Relaxed crystal structures

Hf3Zr9O23 (P1), relaxed in r2SCAN:
{"group": "P1", "cell": {"a": 7.326, "b": 7.452, "c": 8.531, "alpha": 86.75, "beta": 94.72, "gamma": 114.8}, "sites": [["Zr", "1a", 0.0384, 0.8952, 0.1855], ["Hf", "1a", 0.705, 0.2299, 0.5173], ["Zr", "1a", 0.371, 0.5644, 0.8493], ["Zr", "1a", 0.9609, 0.1044, 0.8117], ["Zr", "1a", 0.2973, 0.7722, 0.4782], ["Zr", "1a", 0.6243, 0.4363, 0.1454], ["Hf", "1a", 0.5989, 0.9652, 0.1743], ["Zr", "1a", 0.2676, 0.3012, 0.5058], ["Zr", "1a", 0.9323, 0.6336, 0.8396], ["Zr", "1a", 0.3991, 0.0339, 0.8213], ["Hf", "1a", 0.7312, 0.6997, 0.4872], ["Zr", "1a", 0.0634, 0.3656, 0.155], ["O", "1a", 0.28, 0.2524, 0.7669], ["O", "1a", 0.9416, 0.5816, 0.1046], ["O", "1a", 0.3902, 0.0834, 0.5575], ["O", "1a", 0.7163, 0.755, 0.2334], ["O", "1a", 0.0517, 0.4164, 0.8925], ["O", "1a", 0.8901, 0.0766, 0.0548], ["O", "1a", 0.5606, 0.4127, 0.3877], ["O", "1a", 0.2248, 0.7452, 0.7219], ["O", "1a", 0.1065, 0.9222, 0.9405], ["O", "1a", 0.4459, 0.5967, 0.6044], ["O", "1a", 0.7695, 0.2455, 0.279], ["O", "1a", 0.0106, 0.7614, 0.4138], ["O", "1a", 0.6781, 0.0912, 0.7461], ["O", "1a", 0.3435, 0.4262, 0.0807], ["O", "1a", 0.9858, 0.2402, 0.5785], ["O", "1a", 0.3233, 0.9086, 0.2468], ["O", "1a", 0.6538, 0.5785, 0.9153], ["O", "1a", 0.5461, 0.1855, 0.0226], ["O", "1a", 0.2094, 0.5158, 0.3559], ["O", "1a", 0.8768, 0.8512, 0.6873], ["O", "1a", 0.4531, 0.8168, 0.9728], ["O", "1a", 0.7836, 0.4827, 0.6391], ["O", "1a", 0.1248, 0.1513, 0.3047]]}

LiScZr11O23 (P1), relaxed in r2SCAN:
{"group": "P1", "cell": {"a": 7.325, "b": 7.492, "c": 8.512, "alpha": 86.37, "beta": 94.73, "gamma": 113.86}, "sites": [["Li", "1a", 0.0604, 0.9956, 0.52], ["Zr", "1a", 0.038, 0.8993, 0.1844], ["Zr", "1a", 0.7044, 0.2276, 0.5198], ["Zr", "1a", 0.3677, 0.5629, 0.8511], ["Zr", "1a", 0.9644, 0.1103, 0.8126], ["Zr", "1a", 0.2997, 0.7738, 0.4788], ["Zr", "1a", 0.6256, 0.4359, 0.1434], ["Zr", "1a", 0.5972, 0.9654, 0.172], ["Sc", "1a", 0.2836, 0.329, 0.5049], ["Zr", "1a", 0.9327, 0.6346, 0.8404], ["Zr", "1a", 0.3963, 0.0352, 0.8205], ["Zr", "1a", 0.7187, 0.6874, 0.4848], ["Zr", "1a", 0.0643, 0.3642, 0.1614], ["O", "1a", 0.2808, 0.2583, 0.7718], ["O", "1a", 0.9421, 0.5829, 0.1061], ["O", "1a", 0.3778, 0.0791, 0.5601], ["O", "1a", 0.7166, 0.7531, 0.2321], ["O", "1a", 0.0496, 0.4156, 0.8941], ["O", "1a", 0.894, 0.0797, 0.0566], ["O", "1a", 0.5598, 0.4116, 0.3873], ["O", "1a", 0.2213, 0.7436, 0.7226], ["O", "1a", 0.1042, 0.9223, 0.9391], ["O", "1a", 0.4499, 0.6058, 0.6069], ["O", "1a", 0.7671, 0.2451, 0.2775], ["O", "1a", 0.0116, 0.7711, 0.4178], ["O", "1a", 0.6772, 0.0903, 0.7483], ["O", "1a", 0.3447, 0.4313, 0.0851], ["O", "1a", 0.9836, 0.224, 0.5752], ["O", "1a", 0.3216, 0.9096, 0.2475], ["O", "1a", 0.6533, 0.5795, 0.914], ["O", "1a", 0.5423, 0.1874, 0.0207], ["O", "1a", 0.2047, 0.5211, 0.3584], ["O", "1a", 0.8843, 0.8545, 0.6819], ["O", "1a", 0.4514, 0.8178, 0.9712], ["O", "1a", 0.7857, 0.4804, 0.6414], ["O", "1a", 0.1223, 0.1489, 0.3116]]}

LiYZr11O23 (P1), relaxed in r2SCAN:
{"group": "P1", "cell": {"a": 7.382, "b": 7.531, "c": 8.524, "alpha": 86.45, "beta": 94.51, "gamma": 113.27}, "sites": [["Li", "1a", 0.0091, 1.006, 0.5], ["Zr", "1a", 0.0356, 0.897, 0.182], ["Zr", "1a", 0.7073, 0.2273, 0.5214], ["Zr", "1a", 0.3682, 0.565, 0.8543], ["Zr", "1a", 0.9629, 0.1075, 0.8155], ["Zr", "1a", 0.2974, 0.7774, 0.4774], ["Zr", "1a", 0.6256, 0.4347, 0.1395], ["Zr", "1a", 0.5976, 0.9663, 0.1739], ["Y", "1a", 0.2898, 0.3246, 0.5089], ["Zr", "1a", 0.9327, 0.6354, 0.8387], ["Zr", "1a", 0.398, 0.0322, 0.8222], ["Zr", "1a", 0.7206, 0.6857, 0.4841], ["Zr", "1a", 0.0627, 0.3657, 0.1596], ["O", "1a", 0.2799, 0.2543, 0.7783], ["O", "1a", 0.9375, 0.5815, 0.1038], ["O", "1a", 0.3949, 0.0754, 0.5624], ["O", "1a", 0.7181, 0.7548, 0.2312], ["O", "1a", 0.0525, 0.4177, 0.8951], ["O", "1a", 0.8922, 0.079, 0.0548], ["O", "1a", 0.5729, 0.4158, 0.3844], ["O", "1a", 0.2199, 0.7434, 0.7243], ["O", "1a", 0.102, 0.9183, 0.9393], ["O", "1a", 0.4562, 0.618, 0.6082], ["O", "1a", 0.7681, 0.2428, 0.2761], ["O", "1a", 0.0124, 0.7812, 0.4194], ["O", "1a", 0.6814, 0.098, 0.755], ["O", "1a", 0.3464, 0.436, 0.0879], ["O", "1a", 0.9765, 0.2202, 0.5789], ["O", "1a", 0.3207, 0.9107, 0.2468], ["O", "1a", 0.6507, 0.5741, 0.9114], ["O", "1a", 0.5373, 0.184, 0.0234], ["O", "1a", 0.1959, 0.5269, 0.3549], ["O", "1a", 0.8813, 0.8547, 0.6831], ["O", "1a", 0.4548, 0.8186, 0.9711], ["O", "1a", 0.7879, 0.4821, 0.6399], ["O", "1a", 0.1145, 0.1463, 0.3046]]}

LiScZr15O31 (P1), relaxed in r2SCAN:
{"group": "P1", "cell": {"a": 7.329, "b": 7.486, "c": 11.982, "alpha": 84.28, "beta": 75.86, "gamma": 114.06}, "sites": [["Li", "1a", 0.8022, 0.8646, 0.3905], ["Zr", "1a", 0.9462, 0.8524, 0.1386], ["Zr", "1a", 0.4443, 0.097, 0.3898], ["Zr", "1a", 0.9447, 0.3516, 0.6385], ["Zr", "1a", 0.5583, 0.9072, 0.6091], ["Zr", "1a", 0.0605, 0.6539, 0.3597], ["Zr", "1a", 0.5525, 0.3981, 0.1079], ["Zr", "1a", 0.5106, 0.921, 0.1298], ["Sc", "1a", 0.0311, 0.2026, 0.3787], ["Zr", "1a", 0.5137, 0.4258, 0.6294], ["Zr", "1a", 0.9865, 0.8313, 0.6168], ["Zr", "1a", 0.4768, 0.5661, 0.3632], ["Zr", "1a", 0.984, 0.3238, 0.1209], ["Zr", "1a", 0.4418, 0.5997, 0.8879], ["Zr", "1a", 0.0547, 0.1544, 0.8594], ["Zr", "1a", 0.0106, 0.6739, 0.8811], ["Zr", "1a", 0.4854, 0.0775, 0.8663], ["O", "1a", 0.8959, 0.0661, 0.5789], ["O", "1a", 0.8871, 0.5544, 0.0802], ["O", "1a", 0.0976, 0.939, 0.4203], ["O", "1a", 0.6007, 0.6946, 0.1743], ["O", "1a", 0.604, 0.193, 0.6693], ["O", "1a", 0.8661, 0.0651, 0.0418], ["O", "1a", 0.366, 0.3138, 0.2905], ["O", "1a", 0.8614, 0.564, 0.5431], ["O", "1a", 0.6342, 0.6893, 0.7045], ["O", "1a", 0.1472, 0.4547, 0.4552], ["O", "1a", 0.6281, 0.1741, 0.2085], ["O", "1a", 0.8028, 0.6654, 0.3136], ["O", "1a", 0.3029, 0.9031, 0.5611], ["O", "1a", 0.3015, 0.4082, 0.0636], ["O", "1a", 0.696, 0.0801, 0.4315], ["O", "1a", 0.1977, 0.8455, 0.1861], ["O", "1a", 0.1979, 0.352, 0.6849], ["O", "1a", 0.5274, 0.1781, 0.0172], ["O", "1a", 0.0262, 0.4312, 0.2689], ["O", "1a", 0.5446, 0.6844, 0.511], ["O", "1a", 0.9669, 0.5766, 0.7304], ["O", "1a", 0.4652, 0.3201, 0.4807], ["O", "1a", 0.9663, 0.0702, 0.2337], ["O", "1a", 0.3929, 0.3096, 0.827], ["O", "1a", 0.1046, 0.444, 0.9213], ["O", "1a", 0.3621, 0.8157, 0.7912], ["O", "1a", 0.1351, 0.9358, 0.9561], ["O", "1a", 0.8041, 0.1616, 0.8125], ["O", "1a", 0.6934, 0.5951, 0.936], ["O", "1a", 0.0308, 0.9308, 0.7679], ["O", "1a", 0.4692, 0.8245, 0.9775]]}

LiScHf4Zr15O39 (P1), relaxed in r2SCAN:
{"group": "P1", "cell": {"a": 7.318, "b": 7.467, "c": 14.446, "alpha": 100.56, "beta": 80.95, "gamma": 114.14}, "sites": [["Li", "1a", 0.9576, 0.099, 0.3119], ["Zr", "1a", 0.0009, 0.9347, 0.1114], ["Hf", "1a", 0.5991, 0.3289, 0.3115], ["Zr", "1a", 0.2003, 0.735, 0.5098], ["Zr", "1a", 0.8018, 0.2736, 0.4867], ["Hf", "1a", 0.207, 0.872, 0.287], ["Zr", "1a", 0.5947, 0.4619, 0.0873], ["Hf", "1a", 0.5626, 0.999, 0.1051], ["Sc", "1a", 0.1824, 0.4308, 0.3028], ["Zr", "1a", 0.7653, 0.8028, 0.5024], ["Zr", "1a", 0.2332, 0.2012, 0.4923], ["Hf", "1a", 0.6218, 0.7845, 0.2906], ["Zr", "1a", 0.0317, 0.3964, 0.0974], ["Zr", "1a", 0.7992, 0.1338, 0.7099], ["Zr", "1a", 0.3987, 0.6707, 0.6871], ["Zr", "1a", 0.3637, 0.2039, 0.7039], ["Zr", "1a", 0.8332, 0.5999, 0.6939], ["Zr", "1a", 0.397, 0.532, 0.9109], ["Zr", "1a", 0.9967, 0.0687, 0.8883], ["Zr", "1a", 0.9622, 0.6016, 0.9056], ["Zr", "1a", 0.4322, 0.9973, 0.8935], ["O", "1a", 0.1281, 0.4137, 0.4619], ["O", "1a", 0.9186, 0.6023, 0.0648], ["O", "1a", 0.2668, 0.1903, 0.3351], ["O", "1a", 0.6688, 0.7987, 0.1402], ["O", "1a", 0.8722, 0.5954, 0.5349], ["O", "1a", 0.8787, 0.0881, 0.0344], ["O", "1a", 0.4826, 0.4884, 0.2328], ["O", "1a", 0.0793, 0.8891, 0.4323], ["O", "1a", 0.9164, 0.1122, 0.5626], ["O", "1a", 0.3313, 0.7303, 0.3633], ["O", "1a", 0.7105, 0.2986, 0.1677], ["O", "1a", 0.9283, 0.8523, 0.2513], ["O", "1a", 0.5277, 0.2412, 0.448], ["O", "1a", 0.3257, 0.4436, 0.0512], ["O", "1a", 0.8679, 0.3413, 0.345], ["O", "1a", 0.2725, 0.957, 0.1491], ["O", "1a", 0.472, 0.7626, 0.5473], ["O", "1a", 0.5355, 0.1863, 0.015], ["O", "1a", 0.1344, 0.5944, 0.2153], ["O", "1a", 0.7478, 0.9906, 0.4078], ["O", "1a", 0.2593, 0.0152, 0.5832], ["O", "1a", 0.6566, 0.608, 0.383], ["O", "1a", 0.0593, 0.2105, 0.1874], ["O", "1a", 0.7247, 0.807, 0.6612], ["O", "1a", 0.4736, 0.9969, 0.7357], ["O", "1a", 0.6804, 0.2927, 0.6332], ["O", "1a", 0.5166, 0.5116, 0.7649], ["O", "1a", 0.1291, 0.65, 0.6496], ["O", "1a", 0.0687, 0.1567, 0.7481], ["O", "1a", 0.3382, 0.392, 0.6135], ["O", "1a", 0.8621, 0.4137, 0.7834], ["O", "1a", 0.3221, 0.2045, 0.8624], ["O", "1a", 0.0719, 0.3957, 0.9374], ["O", "1a", 0.2789, 0.6905, 0.8331], ["O", "1a", 0.1166, 0.9087, 0.9655], ["O", "1a", 0.7278, 0.0468, 0.8497], ["O", "1a", 0.6669, 0.5535, 0.9491], ["O", "1a", 0.9336, 0.7886, 0.8157], ["O", "1a", 0.4601, 0.8105, 0.9837]]}

LiScHf5Zr14O39 (P1), relaxed in r2SCAN:
{"group": "P1", "cell": {"a": 7.316, "b": 7.463, "c": 14.441, "alpha": 100.58, "beta": 80.96, "gamma": 114.13}, "sites": [["Li", "1a", 0.9571, 0.0994, 0.3123], ["Zr", "1a", 0.0008, 0.9347, 0.1114], ["Hf", "1a", 0.5996, 0.3291, 0.3118], ["Zr", "1a", 0.2, 0.7344, 0.5097], ["Hf", "1a", 0.8025, 0.2742, 0.4865], ["Hf", "1a", 0.207, 0.8721, 0.287], ["Zr", "1a", 0.5947, 0.4621, 0.0874], ["Hf", "1a", 0.5626, 0.9991, 0.1052], ["Sc", "1a", 0.1824, 0.4307, 0.3028], ["Zr", "1a", 0.7654, 0.8031, 0.5024], ["Zr", "1a", 0.2338, 0.2012, 0.4923], ["Hf", "1a", 0.6219, 0.7851, 0.2908], ["Zr", "1a", 0.0316, 0.3964, 0.0973], ["Zr", "1a", 0.7994, 0.1336, 0.7095], ["Zr", "1a", 0.3988, 0.6706, 0.687], ["Zr", "1a", 0.3638, 0.2037, 0.7038], ["Zr", "1a", 0.8329, 0.5991, 0.6935], ["Zr", "1a", 0.397, 0.5319, 0.9108], ["Zr", "1a", 0.9967, 0.0684, 0.8881], ["Zr", "1a", 0.9621, 0.6015, 0.9055], ["Zr", "1a", 0.4324, 0.9973, 0.8935], ["O", "1a", 0.1267, 0.4126, 0.4621], ["O", "1a", 0.9187, 0.6024, 0.0648], ["O", "1a", 0.2677, 0.1907, 0.3353], ["O", "1a", 0.6688, 0.7988, 0.1402], ["O", "1a", 0.8713, 0.5931, 0.5342], ["O", "1a", 0.8787, 0.0881, 0.0344], ["O", "1a", 0.4827, 0.4887, 0.2329], ["O", "1a", 0.079, 0.8889, 0.4323], ["O", "1a", 0.9159, 0.113, 0.5622], ["O", "1a", 0.3312, 0.7301, 0.3634], ["O", "1a", 0.7107, 0.2987, 0.1679], ["O", "1a", 0.9283, 0.853, 0.2516], ["O", "1a", 0.5288, 0.2417, 0.4487], ["O", "1a", 0.3257, 0.4435, 0.0511], ["O", "1a", 0.8681, 0.3415, 0.3456], ["O", "1a", 0.2724, 0.9571, 0.1492], ["O", "1a", 0.4717, 0.7619, 0.5471], ["O", "1a", 0.5357, 0.1865, 0.015], ["O", "1a", 0.1343, 0.5944, 0.2153], ["O", "1a", 0.7474, 0.9919, 0.4084], ["O", "1a", 0.2584, 0.0146, 0.5832], ["O", "1a", 0.6567, 0.6086, 0.3829], ["O", "1a", 0.0592, 0.2107, 0.1875], ["O", "1a", 0.7253, 0.8068, 0.6608], ["O", "1a", 0.4739, 0.9968, 0.7355], ["O", "1a", 0.6806, 0.2919, 0.6322], ["O", "1a", 0.517, 0.5115, 0.7647], ["O", "1a", 0.1289, 0.6497, 0.6495], ["O", "1a", 0.0688, 0.1567, 0.748], ["O", "1a", 0.338, 0.3918, 0.6135], ["O", "1a", 0.8613, 0.4132, 0.7831], ["O", "1a", 0.3222, 0.2045, 0.8623], ["O", "1a", 0.0718, 0.3956, 0.9373], ["O", "1a", 0.2789, 0.6903, 0.8329], ["O", "1a", 0.1166, 0.9086, 0.9655], ["O", "1a", 0.7277, 0.0463, 0.8496], ["O", "1a", 0.667, 0.5536, 0.9491], ["O", "1a", 0.9337, 0.7883, 0.8155], ["O", "1a", 0.4599, 0.8104, 0.9837]]}

LiLuHf4Zr15O39 (P1), relaxed in r2SCAN:
{"group": "P1", "cell": {"a": 7.363, "b": 7.459, "c": 14.463, "alpha": 100.78, "beta": 81.06, "gamma": 114.03}, "sites": [["Li", "1a", 0.3192, 0.2334, 0.137], ["Zr", "1a", 0.9878, 0.9236, 0.1102], ["Hf", "1a", 0.5984, 0.3313, 0.3105], ["Zr", "1a", 0.2005, 0.7348, 0.5109], ["Zr", "1a", 0.797, 0.2674, 0.4867], ["Hf", "1a", 0.1977, 0.8694, 0.2873], ["Lu", "1a", 0.6223, 0.4891, 0.0854], ["Hf", "1a", 0.5639, 0.0042, 0.1059], ["Zr", "1a", 0.1627, 0.4075, 0.3072], ["Zr", "1a", 0.7637, 0.8022, 0.5034], ["Zr", "1a", 0.2342, 0.1979, 0.4929], ["Hf", "1a", 0.6285, 0.7931, 0.2937], ["Zr", "1a", 0.0353, 0.3983, 0.0926], ["Zr", "1a", 0.7995, 0.1324, 0.7101], ["Zr", "1a", 0.3993, 0.6703, 0.6874], ["Zr", "1a", 0.3646, 0.2038, 0.7049], ["Zr", "1a", 0.8346, 0.599, 0.6924], ["Zr", "1a", 0.4019, 0.5316, 0.9115], ["Zr", "1a", 0.9994, 0.0703, 0.8872], ["Zr", "1a", 0.9708, 0.6065, 0.9018], ["Zr", "1a", 0.4355, 0.0009, 0.8962], ["O", "1a", 0.1241, 0.4062, 0.4608], ["O", "1a", 0.9445, 0.6168, 0.0605], ["O", "1a", 0.2746, 0.1926, 0.3352], ["O", "1a", 0.6718, 0.809, 0.1431], ["O", "1a", 0.8749, 0.5961, 0.535], ["O", "1a", 0.8756, 0.0876, 0.0342], ["O", "1a", 0.4715, 0.48, 0.2335], ["O", "1a", 0.0794, 0.8895, 0.4322], ["O", "1a", 0.9167, 0.11, 0.5631], ["O", "1a", 0.3215, 0.7174, 0.3633], ["O", "1a", 0.7195, 0.3012, 0.1693], ["O", "1a", 0.9247, 0.8416, 0.249], ["O", "1a", 0.5285, 0.2457, 0.4487], ["O", "1a", 0.3224, 0.4341, 0.0497], ["O", "1a", 0.8667, 0.3524, 0.3472], ["O", "1a", 0.2712, 0.9708, 0.1513], ["O", "1a", 0.4695, 0.7548, 0.5471], ["O", "1a", 0.5227, 0.1828, 0.0196], ["O", "1a", 0.1345, 0.5896, 0.2155], ["O", "1a", 0.7324, 0.9867, 0.4126], ["O", "1a", 0.2635, 0.0143, 0.5823], ["O", "1a", 0.6576, 0.6105, 0.3823], ["O", "1a", 0.0693, 0.2127, 0.1827], ["O", "1a", 0.7232, 0.8049, 0.6609], ["O", "1a", 0.4763, 0.9974, 0.7355], ["O", "1a", 0.68, 0.2905, 0.6322], ["O", "1a", 0.5182, 0.5111, 0.7641], ["O", "1a", 0.1304, 0.6486, 0.6489], ["O", "1a", 0.069, 0.1537, 0.7471], ["O", "1a", 0.3344, 0.3887, 0.6144], ["O", "1a", 0.8672, 0.4144, 0.7808], ["O", "1a", 0.3249, 0.2057, 0.8613], ["O", "1a", 0.0726, 0.3935, 0.9346], ["O", "1a", 0.2837, 0.6928, 0.8338], ["O", "1a", 0.1175, 0.9155, 0.9648], ["O", "1a", 0.7288, 0.0482, 0.8508], ["O", "1a", 0.6783, 0.5637, 0.9427], ["O", "1a", 0.9425, 0.7917, 0.812], ["O", "1a", 0.4581, 0.809, 0.9863]]}
